Relaxed surfaces of Ti3Fe2MnN (F-43m)

Miller indices refer to the conventional cell with roughly a = 11.1 Å. A slab's termination, or an adsorbate's site, needn't be the most stable one. Unless it was free, the lattice is the bulk crystal's, which may come from another functional.

A (111) slab (16 Fe, 8 Mn, 8 N and 24 Ti atoms, net moment 39.4 μB), relaxed in r2SCAN with the first 21 atoms held:
56
Lattice="7.9196 0 0 -3.9598 6.8586 0 0 0 26.1508" pbc="T T F"
Fe 2.023 1.168 10.984
Fe 5.897 1.168 10.984
Fe 3.96 4.523 10.984
N 0 4.572 11.004
Fe 3.96 2.286 11.779
Ti -1.505 3.704 12.197
Ti 1.505 3.704 12.197
Ti 0 6.31 12.197
Mn 0 1.484 12.334
Mn -2.674 6.116 12.334
Mn 2.674 6.116 12.334
Ti 2.458 1.419 13.816
Ti 5.462 1.419 13.816
Ti 3.96 4.021 13.816
N -1.978 3.43 14.234
N 1.978 3.43 14.234
N 0 6.856 14.234
Fe 0 0 14.287
Ti 0 2.835 14.655
Ti -1.505 5.441 14.655
Ti 1.505 5.441 14.655
Ti -1.482 3.717 7.561
Ti 1.482 3.717 7.561
Ti 0 6.283 7.561
N 0 2.276 7.738
Fe 3.96 2.286 7.702
N -1.988 5.72 7.738
N 1.988 5.72 7.738
Ti 1.494 0.863 8.25
Ti 6.426 0.863 8.25
Ti 3.96 5.133 8.25
Fe 3.96 0.806 9.606
Fe 2.678 3.026 9.606
Fe 5.242 3.026 9.606
Ti 0 2.81 9.879
Ti -1.526 5.453 9.879
Ti 1.526 5.453 9.879
Mn 0 0 10.226
Ti 3.96 0.543 16.232
Fe 1.29 0.745 16.154
Fe 6.629 0.745 16.154
Ti 2.45 3.158 16.232
Ti 5.47 3.158 16.232
Fe 3.96 5.368 16.154
Mn 0 4.572 16.777
Fe 0 2.236 17.499
N 3.96 2.286 17.476
Fe -2.023 5.741 17.499
Fe 2.023 5.741 17.499
Fe 0 0 18.352
Ti 2.408 1.39 18.484
Ti 5.512 1.39 18.484
Ti 3.96 4.078 18.484
Mn -1.349 3.794 18.956
Mn 1.349 3.794 18.956
Mn 0 6.13 18.956

A (111) slab (16 Fe, 8 Mn, 8 N and 24 Ti atoms, net moment 37.9 μB), relaxed in r2SCAN with the first 21 atoms held:
56
Lattice="7.9196 0 0 -3.9598 6.8586 0 0 0 26.1569" pbc="T T F"
Ti -1.502 3.705 11.502
Ti 1.502 3.705 11.502
Ti 0 6.307 11.502
N 0 2.284 11.919
N -1.982 5.717 11.919
N 1.982 5.717 11.919
Fe 3.96 2.286 11.973
Ti 1.505 0.869 12.341
Ti 6.415 0.869 12.341
Ti 3.96 5.121 12.341
Fe 3.96 0.791 13.816
Fe 2.665 3.034 13.816
Fe 5.255 3.034 13.816
Ti 0 2.838 13.955
Ti -1.502 5.44 13.955
Ti 1.502 5.44 13.955
Mn 0 0 14.387
Fe 2.023 1.168 15.136
Fe 5.897 1.168 15.136
Fe 3.96 4.523 15.136
N 0 4.572 15.156
Fe 0 3.099 7.275
Fe -1.276 5.309 7.275
Fe 1.276 5.309 7.275
Ti 1.545 0.892 7.662
Ti 6.375 0.892 7.662
Ti 3.96 5.075 7.662
Mn 3.96 2.286 7.762
Fe -1.917 3.465 8.641
Fe 1.917 3.465 8.641
Fe 0 6.786 8.641
N 0 0 8.666
Fe 0 4.572 9.449
Ti 0 1.735 9.926
Ti -2.457 5.991 9.926
Ti 2.457 5.991 9.926
Mn 2.673 1.543 9.971
Mn 5.247 1.543 9.971
Mn 3.96 3.772 9.971
Fe 3.96 2.286 15.941
Ti -1.52 3.695 16.282
Ti 1.52 3.695 16.282
Ti 0 6.327 16.282
Mn 0 1.475 16.517
Mn -2.683 6.121 16.517
Mn 2.683 6.121 16.517
Ti 2.443 1.411 17.92
Ti 5.476 1.411 17.92
Ti 3.96 4.038 17.92
N 3.96 0.012 18.416
N 1.99 3.423 18.416
N 5.93 3.423 18.416
Fe 0 0 18.583
Ti 0 2.877 18.623
Ti -1.468 5.42 18.623
Ti 1.468 5.42 18.623

A (110) slab (24 Fe, 12 Mn, 12 N and 36 Ti atoms, net moment 61.6 μB), relaxed in r2SCAN with the first 28 atoms held:
84
Lattice="7.9196 0 0 0 11.2 0 0 0 25.2938" pbc="T T F"
Mn 3.96 3.709 11.31
Fe 0 4.684 11.319
Ti 1.505 0 11.529
Ti 6.415 0 11.529
Ti 2.458 8.4 11.526
Ti 5.462 8.4 11.526
N 0 1.399 12.002
Fe 3.96 1.369 12.047
Fe 0 6.969 11.961
N 3.96 6.999 12.006
Ti 1.502 2.8 12.482
Ti 6.418 2.8 12.482
Ti 2.455 5.6 12.479
Ti 5.465 5.6 12.479
Mn 0 9.309 12.698
Fe 3.96 10.284 12.689
Ti 0 0.676 13.984
Fe 2.665 0.916 13.984
Fe 5.255 0.916 13.984
Ti 3.96 3.472 13.984
N 1.982 4.201 13.984
N 5.938 4.201 13.984
Ti 0 4.924 13.984
Mn 1.286 7.491 13.984
Mn 6.634 7.491 13.984
Ti 3.96 7.728 13.984
Fe 2.023 9.831 13.984
Fe 5.897 9.831 13.984
Mn 0 9.289 7.2
Fe 3.96 10.287 7.406
Ti 1.509 2.788 7.792
Ti 6.411 2.788 7.792
Ti 2.405 5.673 7.769
Ti 5.515 5.673 7.769
Fe 3.96 1.293 7.929
N 0 1.403 7.99
Fe 0 6.981 8.014
N 3.96 7.004 7.982
Ti 1.463 0.045 8.591
Ti 6.457 0.045 8.591
Mn 3.96 3.731 8.64
Ti 2.517 8.39 8.571
Ti 5.403 8.39 8.571
Fe 0 4.713 8.665
Mn 2.685 1.886 9.99
Mn 5.234 1.886 9.99
Fe 1.947 4.232 10.043
Fe 5.973 4.232 10.043
Fe 1.283 6.534 9.998
Fe 6.637 6.534 9.998
Ti 0 9.049 10.021
N 1.968 9.799 10.008
N 5.951 9.799 10.008
Ti 3.96 10.537 10.017
Ti 0 2.153 10.099
Ti 3.96 6.249 10.086
Mn 0 9.309 15.243
Fe 3.96 10.29 15.27
Ti 1.513 2.815 15.464
Ti 6.407 2.815 15.464
Ti 2.449 5.579 15.473
Ti 5.47 5.579 15.473
N 0 1.422 15.966
Fe 3.96 1.366 15.976
Fe 0 6.982 16.032
N 3.96 6.981 15.989
Ti 2.419 8.384 16.401
Ti 5.5 8.384 16.401
Ti 1.518 11.197 16.394
Ti 6.402 11.197 16.394
Mn 3.96 3.719 16.692
Fe 0 4.699 16.66
Ti 0 2.284 17.8
Ti 3.96 6.088 17.825
Ti 0 9.208 17.842
N 1.989 9.798 17.781
N 5.93 9.798 17.781
Ti 3.96 10.374 17.802
Fe 1.884 4.277 17.956
Fe 6.035 4.277 17.956
Fe 1.258 6.559 17.966
Fe 6.661 6.559 17.966
Mn 2.641 1.883 18.082
Mn 5.279 1.883 18.082

A (100) slab (16 Fe, 8 Mn, 8 N and 24 Ti atoms, net moment 41.1 μB), relaxed in r2SCAN with the first 21 atoms held:
56
Lattice="7.9196 0 0 0 7.9196 0 0 0 25.2243" pbc="T T F"
N 0 1.978 10.876
Fe 3.96 2.023 10.905
N 0 5.942 10.876
Fe 3.96 5.897 10.905
Fe 2.665 3.96 11.359
Fe 5.255 3.96 11.359
Ti 0 3.96 11.599
Ti 1.505 1.505 12.274
Ti 6.415 1.505 12.274
Ti 1.505 6.415 12.274
Ti 6.415 6.415 12.274
Ti 3.96 0 12.95
Fe 3.96 2.665 13.19
Fe 3.96 5.255 13.19
Fe 2.023 3.96 13.644
Fe 5.897 3.96 13.644
N 1.978 0 13.673
N 5.942 0 13.673
Mn 0 2.674 14.165
Mn 0 5.245 14.165
Ti 0 0 14.403
Ti 0 3.96 7.59
Fe 0 1.269 7.66
Fe 0 6.65 7.66
Fe 1.855 0 8.088
Fe 6.065 0 8.088
N 1.939 3.96 8.243
N 5.981 3.96 8.243
Mn 3.96 1.294 8.489
Mn 3.96 6.625 8.489
Ti 3.96 3.96 8.873
Ti 1.505 2.446 9.461
Ti 6.415 2.446 9.461
Ti 1.505 5.473 9.461
Ti 6.415 5.473 9.461
Ti 0 0 10.191
Mn 2.685 0 10.365
Mn 5.235 0 10.365
Ti 2.451 1.509 15.037
Ti 5.469 1.509 15.037
Ti 2.451 6.41 15.037
Ti 5.469 6.41 15.037
Ti 3.96 3.96 15.723
Mn 1.294 3.96 16.034
Mn 6.626 3.96 16.034
Fe 0 1.856 16.486
N 3.96 1.992 16.509
N 3.96 5.928 16.509
Fe 0 6.063 16.486
Ti 3.96 0 17.017
Fe 1.31 0 17.06
Fe 6.61 0 17.06
Ti 2.32 2.41 17.654
Ti 5.599 2.41 17.654
Ti 2.32 5.51 17.654
Ti 5.599 5.51 17.654
